Relaxed structures: I-43d Bi4Ge3O12(100) on P63mc CdSe(11-20)

1 cell of Bi4Ge3O12(100) on 2 of CdSe(11-20), with [001] along [1-101]; the film is strained by +1.3% and −4.8% in the plane and +1.2% along its normal. The learned potential PET-MAD placed the film on the substrate, for up to three pairs of terminations. DFT then relaxed up to 6 Å on each side of the interface, with the rest of the substrate held and the rest of the film rigid, and the same atoms of each slab alone.

The interface (28 Bi, 44 Cd, 21 Ge, 84 O and 44 Se atoms), relaxed in r2SCAN+rVV10:
221
Lattice="7.0487 7.4971 0 -7.0487 7.4971 0 0 0 57.6" pbc="T T F"
Se 0.739 2.359 7.092
Se -2.785 5.131 7.092
Se 4.264 5.131 7.092
Se 0.739 9.856 7.092
Cd -0.38 4.565 7.787
Cd -3.907 10.423 7.788
Cd 3.142 10.423 7.788
Cd -0.38 12.062 7.787
Cd -0.022 1.241 9.333
Cd -3.549 6.252 9.332
Cd 3.5 6.252 9.332
Cd -0.022 8.738 9.333
Se 0.823 6.218 9.427
Se -2.7 8.772 9.428
Se 4.348 8.772 9.428
Se 0.823 13.715 9.427
Se 0.837 2.482 11.541
Se -2.688 5.013 11.542
Se 4.361 5.013 11.542
Se 0.837 9.98 11.541
Cd -0.031 4.984 11.608
Cd -3.556 10.008 11.607
Cd 3.493 10.008 11.607
Cd -0.031 12.481 11.608
Cd -0.002 1.25 13.728
Cd -3.526 6.248 13.728
Se 0.87 6.248 13.728
Cd 3.523 6.248 13.728
Se -2.654 8.747 13.728
Cd -0.002 8.747 13.728
Se 4.394 8.747 13.728
Se 0.87 13.745 13.728
Se 0.87 2.499 15.892
Se -2.654 4.998 15.892
Cd -0.002 4.998 15.892
Se 4.394 4.998 15.892
Cd -3.526 9.996 15.892
Se 0.87 9.996 15.892
Cd 3.523 9.996 15.892
Cd -0.002 12.495 15.892
Cd -0.002 1.25 18.056
Cd -3.526 6.248 18.056
Se 0.87 6.248 18.056
Cd 3.523 6.248 18.056
Se -2.654 8.747 18.056
Cd -0.002 8.747 18.056
Se 4.394 8.747 18.056
Se 0.87 13.745 18.056
Se 0.87 2.499 20.221
Se -2.654 4.998 20.221
Cd -0.002 4.998 20.221
Se 4.394 4.998 20.221
Cd -3.526 9.996 20.221
Se 0.87 9.996 20.221
Cd 3.523 9.996 20.221
Cd -0.002 12.495 20.221
Cd -0.002 1.25 22.385
Cd -3.526 6.248 22.385
Se 0.87 6.248 22.385
Cd 3.523 6.248 22.385
Se -2.654 8.747 22.385
Cd -0.002 8.747 22.385
Se 4.394 8.747 22.385
Se 0.87 13.745 22.385
Cd -0.218 4.928 24.379
Se 4.555 4.985 24.445
Se 0.937 2.562 24.513
Cd -3.442 10.034 24.537
Cd 3.382 9.955 24.501
Se 0.771 9.939 24.618
Cd 0.181 12.502 24.623
Se -2.82 4.983 24.652
Se 0.897 6.284 26.324
Cd 3.493 6.101 26.543
Se 4.497 8.622 26.562
Cd 0.063 1.435 26.703
Se -2.619 8.71 26.677
Se 0.893 13.96 26.779
Cd -3.504 6.247 26.962
Cd 0.031 8.672 27.054
Cd 3.847 10.45 28.187
Se 1.247 10.584 28.333
Cd -0.018 5.409 28.579
Cd -3.873 9.859 28.631
Cd -0.46 12.644 28.59
Se 4.017 4.912 28.78
Se 0.585 2.834 29.074
Se -2.577 5.195 29.212
O 0.057 7.58 29.157
O -4.168 8.335 30.259
Ge 0.107 8.066 30.786
O -0.284 12.385 30.901
Bi 1.772 11.467 31.096
Bi -1.731 10.92 31.232
O 0.408 9.656 31.43
O -1.519 7.59 31.569
Ge -3.315 7.78 31.644
Bi 0.903 2.12 31.794
O 0.96 6.883 31.791
O 3.152 9.861 31.813
O 3.978 4.91 31.905
O -1.085 2.79 32.083
O -3.885 6.288 32.383
O 1.227 4.192 32.464
Bi -0.642 5.616 32.591
O -3.53 9.182 32.709
Ge 4.441 10.148 32.922
Ge 2.802 4.724 33.128
O 1.464 11.666 33.338
O -1.344 10.851 33.373
Bi 1.917 8.13 33.817
Bi 5.393 6.843 33.937
O -2.595 4.057 34.009
O 3.011 6.263 33.961
O 4.233 8.749 34.003
O 0.014 0.725 34.184
Ge 0.08 11.231 34.303
O 0.374 6.466 34.352
O 2.945 3.607 34.479
Bi -4.084 5.682 34.459
O -2.165 6.749 34.582
Bi -2.803 9.405 34.749
O -4.458 8.092 35.139
O 0.46 9.791 35.224
O -0.389 12.669 35.213
Ge -0.818 6.496 35.67
Ge -6.091 8.404 35.651
O 5.001 7.089 36.029
O 2.114 7.845 36.019
O 0.571 2.481 36.369
O -0.547 4.925 36.374
Bi -1.779 3.084 36.489
Bi 1.806 4.32 36.485
O -3.254 4.628 36.941
O -6.245 7.207 36.926
Ge 3.537 7.446 36.945
O -0.776 7.698 36.926
O -3.766 10.275 36.935
Bi 0.654 9.329 37.373
Bi -0.622 13.069 37.374
O -1.124 10.566 37.525
O 1.154 11.833 37.525
O 3.21 5.981 37.856
O 3.867 8.91 37.856
Ge -4.365 4.663 38.292
Ge -2.656 10.24 38.288
O -1.374 3.253 38.64
O 1.409 4.149 38.641
O -2.903 8.677 39.047
O -4.117 6.224 39.054
Bi -1.732 6.819 39.141
Bi -5.292 8.081 39.142
Ge 0.017 3.704 39.596
O -0.201 8.292 39.557
O 2.826 10.989 39.596
O -2.797 11.413 39.591
O 0.229 14.102 39.562
Bi 2.891 5.587 40.012
Bi 4.188 9.314 40.01
O 4.674 6.775 40.154
O 2.402 8.131 40.15
O 0.442 2.273 40.517
O -0.413 5.136 40.516
Ge 0.873 8.406 40.936
Ge -0.847 13.993 40.94
O -2.078 7.104 41.3
O -4.948 7.791 41.304
O 0.571 9.978 41.665
O -0.547 12.422 41.67
Bi -1.779 10.581 41.785
Bi 1.806 11.817 41.781
O 3.795 4.628 42.237
O 0.803 7.207 42.222
Ge -3.512 7.446 42.24
O 6.273 7.698 42.222
O 3.283 10.275 42.231
Bi 0.654 1.832 42.669
Bi -0.622 5.572 42.669
O -1.124 3.068 42.82
O 1.154 4.336 42.821
O -3.839 5.981 43.152
O -3.182 8.91 43.151
Ge 2.684 4.715 43.565
Ge 4.391 10.229 43.583
O 1.303 11.767 43.867
O -1.273 10.627 44.052
O 3.021 6.313 44.176
Bi 1.742 8.055 44.406
O 4.067 8.706 44.395
Bi 5.385 6.946 44.455
O 0.273 6.39 44.76
O 2.852 3.653 44.965
O -2.818 3.816 44.983
O -0.346 1.145 45.106
Ge 0.028 11.289 45.061
O -2.399 6.743 45.232
Bi -4.295 5.671 45.271
Bi -2.815 9.29 45.301
O -4.733 8.048 45.505
O -0.051 13.009 45.675
O 1.223 10.1 45.808
Ge -0.897 6.57 46.092
Ge 0.884 1.051 46.409
O 1.89 7.458 46.493
O 4.804 6.921 46.555
O -1.038 10.927 46.714
O -0.991 8.148 46.843
Bi 1.709 4.715 46.859
Bi -2.038 3.031 46.963
O -0.495 5.129 47.028
O 0.981 2.659 47.124
O -3.369 4.595 47.526
Ge 3.352 7.413 47.486
O -6.473 7.354 47.625
Bi 0.382 9.597 47.676
Bi -0.727 13.139 47.736
O 3.614 9.092 47.927
O 3.045 5.961 48.402
O 1.076 11.845 48.434
Ge 2.712 12.001 48.999
O -3.723 4.466 50.493

The strained slab of I-43d Bi4Ge3O12(100) alone (28 Bi, 21 Ge and 84 O atoms), relaxed in r2SCAN+rVV10:
133
Lattice="7.0487 7.4971 0 -7.0487 7.4971 0 0 0 34.56" pbc="T T F"
O 0.404 9.384 6.86
O -1.848 7.615 7.968
Ge -0.173 8.338 8.089
O -4.969 8.178 8.231
Bi 1.37 11.048 8.205
O -0.402 12.241 8.313
Bi -1.944 10.929 8.551
O 0.684 6.926 8.698
Ge -3.421 7.699 8.865
O 3.649 4.896 8.965
O 2.997 9.717 9.244
O -1.091 2.406 9.268
O 0.066 9.536 9.41
Bi -0.675 5.601 9.647
O -3.512 6.103 9.589
Bi 0.964 1.908 9.787
O 1.016 4.314 9.777
O -3.037 9.042 9.931
Ge 4.445 9.993 10.147
Ge 2.647 4.732 10.352
O 1.383 11.693 10.446
O -1.616 11.196 10.764
Bi 1.857 8.229 11.037
O -2.525 3.95 11.201
Bi 5.272 6.716 11.155
O 2.972 6.184 11.274
O 4.189 8.667 11.319
O 0.192 6.541 11.431
Ge 0.012 11.271 11.445
O -0.125 0.732 11.465
O 2.709 3.394 11.517
Bi -4.066 5.514 11.582
O -4.619 8.175 12.008
Bi -2.78 9.349 12.007
O -2.35 6.809 12.063
O 0.459 9.823 12.371
O -0.27 12.725 12.438
Ge -0.858 6.484 12.87
Ge -6.111 8.384 12.877
O 5.004 7.016 13.25
O 2.106 7.844 13.253
O 0.591 2.471 13.575
O -0.527 4.916 13.58
Bi -1.76 3.074 13.694
Bi 1.825 4.311 13.69
O -3.235 4.619 14.146
O -6.226 7.198 14.131
Ge 3.557 7.437 14.15
O -0.756 7.689 14.131
O -3.746 10.266 14.14
Bi 0.673 9.319 14.578
Bi -0.603 13.06 14.579
O -1.104 10.556 14.73
O 1.174 11.824 14.731
O 3.23 5.972 15.061
O 3.887 8.901 15.061
Ge -4.345 4.654 15.498
Ge -2.636 10.23 15.494
O -1.354 3.244 15.845
O 1.429 4.14 15.846
O -4.097 6.215 16.259
Bi -1.712 6.81 16.347
Bi -5.272 8.072 16.347
O -2.884 8.667 16.252
Ge 0.037 3.695 16.802
O -0.181 8.283 16.762
O 2.845 10.979 16.802
O -2.777 11.403 16.796
O 0.249 14.093 16.767
Bi 2.91 5.577 17.217
Bi 4.207 9.305 17.215
O 4.694 6.766 17.359
O 2.421 8.121 17.355
O 0.462 2.263 17.722
O -0.393 5.126 17.721
Ge 0.893 8.396 18.142
Ge -0.827 13.984 18.145
O -2.058 7.095 18.505
O -4.929 7.782 18.51
O 0.591 9.968 18.87
O -0.527 12.413 18.875
Bi -1.76 10.572 18.99
Bi 1.825 11.808 18.986
O 3.814 4.619 19.442
O 0.823 7.198 19.427
Ge -3.492 7.437 19.446
O 6.293 7.689 19.427
O 3.303 10.266 19.436
Bi 0.673 1.822 19.874
Bi -0.603 5.563 19.875
O -1.104 3.059 20.026
O 1.174 4.327 20.026
O -3.819 5.972 20.357
O -3.162 8.901 20.357
Ge 2.704 4.706 20.77
Ge 4.41 10.22 20.788
O 1.323 11.757 21.072
O -1.253 10.617 21.257
O 3.041 6.304 21.381
Bi 1.761 8.046 21.611
O 4.087 8.697 21.6
Bi 5.405 6.937 21.66
O 0.293 6.381 21.965
O 2.872 3.644 22.171
O -2.798 3.806 22.189
O -0.327 1.136 22.311
Ge 0.048 11.28 22.267
O -2.38 6.733 22.437
Bi -4.276 5.662 22.476
Bi -2.795 9.28 22.506
O -4.713 8.038 22.71
O -0.031 12.999 22.881
O 1.243 10.09 23.013
Ge -0.877 6.56 23.297
Ge 0.904 1.042 23.614
O 1.91 7.449 23.698
O 4.824 6.912 23.76
O -1.018 10.918 23.919
O -0.971 8.139 24.048
Bi 1.729 4.705 24.064
Bi -2.018 3.022 24.168
O -0.476 5.119 24.233
O 1 2.649 24.329
O -3.349 4.586 24.732
Ge 3.371 7.404 24.692
O -6.453 7.345 24.83
Bi 0.402 9.588 24.881
Bi -0.707 13.13 24.941
O 3.634 9.083 25.132
O 3.064 5.952 25.607
O 1.095 11.835 25.639
Ge 2.732 11.992 26.204
O -3.703 4.457 27.698
